Relaxed surfaces of Hf3N2C2Zr2Hg2 (R-3m)

Miller indices refer to the conventional cell with roughly a = 3.3 Å, c = 52.5 Å. A slab's termination, or an adsorbate's site, needn't be the most stable one. Unless it was free, the lattice is the bulk crystal's, which may come from another functional.

A (0001) slab (2 C, 3 Hf, 2 Hg, 2 N and 2 Zr atoms), relaxed in RPBE:
11
Lattice="3.3161 0 0 -1.658 2.8718 0 0 0 30.3362" pbc="T T F"
Hg 0 0 7.467
Zr 1.658 0.957 9.96
C 0 1.915 11.213
Hf 0 0 12.5
N 1.658 0.957 13.931
Hf 0 1.915 15.168
N 0 0 16.405
Hf 1.658 0.957 17.836
C 0 1.915 19.123
Zr 0 0 20.377
Hg 1.658 0.957 22.869

A (0001) slab with O added as an adsorbate (8 C, 12 Hf, 8 Hg, 8 N, 1 O and 8 Zr atoms), relaxed in RPBE with the first 24 atoms held:
45
Lattice="6.6321 0 0 -3.3161 5.7436 0 0 0 30.3362" pbc="T T F"
Hg 0 0 6.217
Hg 3.316 0 6.217
Hg -1.658 2.872 6.217
Hg 1.658 2.872 6.217
Zr 1.658 0.957 8.71
Zr 4.974 0.957 8.71
Zr 0 3.829 8.71
Zr 3.316 3.829 8.71
C 0 1.915 9.963
C 3.316 1.915 9.963
C -1.658 4.786 9.963
C 1.658 4.786 9.963
Hf 0 0 11.25
Hf 3.316 0 11.25
Hf -1.658 2.872 11.25
Hf 1.658 2.872 11.25
N 1.658 0.957 12.681
N 4.974 0.957 12.681
N 0 3.829 12.681
N 3.316 3.829 12.681
Hf 0 1.915 13.918
Hf 3.316 1.915 13.918
Hf -1.658 4.786 13.918
Hf 1.658 4.786 13.918
N 3.319 0.002 15.154
N 6.629 0.002 15.154
N 1.658 2.872 15.161
N 4.974 2.868 15.154
Hf 1.658 0.969 16.591
Hf 4.974 0.957 16.588
Hf 0.011 3.823 16.591
Hf 3.306 3.823 16.591
C -0.003 1.913 17.883
C 3.319 1.913 17.883
C -1.658 4.786 17.856
C 1.658 4.79 17.883
Zr -1.658 2.884 19.095
Zr -3.306 5.738 19.095
Zr -0.01 5.738 19.095
Zr 1.658 2.872 19.225
Hg 1.658 0.931 21.607
Hg 4.974 0.957 21.584
Hg -0.023 3.842 21.607
Hg 3.339 3.842 21.607
O -1.658 4.786 22.911

A (0001) slab with O added as an adsorbate (8 C, 12 Hf, 8 Hg, 8 N, 1 O and 8 Zr atoms), relaxed in RPBE with the first 24 atoms held:
45
Lattice="6.6321 0 0 -3.3161 5.7436 0 0 0 30.3362" pbc="T T F"
Hg 0 0 6.217
Hg 3.316 0 6.217
Hg -1.658 2.872 6.217
Hg 1.658 2.872 6.217
Zr 1.658 0.957 8.71
Zr 4.974 0.957 8.71
Zr 0 3.829 8.71
Zr 3.316 3.829 8.71
C 0 1.915 9.963
C 3.316 1.915 9.963
C -1.658 4.786 9.963
C 1.658 4.786 9.963
Hf 0 0 11.25
Hf 3.316 0 11.25
Hf -1.658 2.872 11.25
Hf 1.658 2.872 11.25
N 1.658 0.957 12.681
N 4.974 0.957 12.681
N 0 3.829 12.681
N 3.316 3.829 12.681
Hf 0 1.915 13.918
Hf 3.316 1.915 13.918
Hf -1.658 4.786 13.918
Hf 1.658 4.786 13.918
N 0 0 15.15
N 3.316 0.002 15.157
N 1.659 2.871 15.157
N 4.973 2.871 15.157
Hf 1.657 0.957 16.593
Hf 4.975 0.957 16.593
Hf 0 3.829 16.59
Hf 3.316 3.831 16.593
C 0 1.913 17.869
C 3.316 1.915 17.899
C -1.659 4.787 17.869
C 1.659 4.787 17.869
Zr 0 0 19.08
Zr -1.656 2.873 19.138
Zr 1.656 2.873 19.138
Zr 0 5.741 19.138
Hg 1.614 0.932 21.565
Hg 5.018 0.932 21.565
Hg 0 3.829 21.626
Hg 3.316 3.88 21.565
O 0 0 22.912
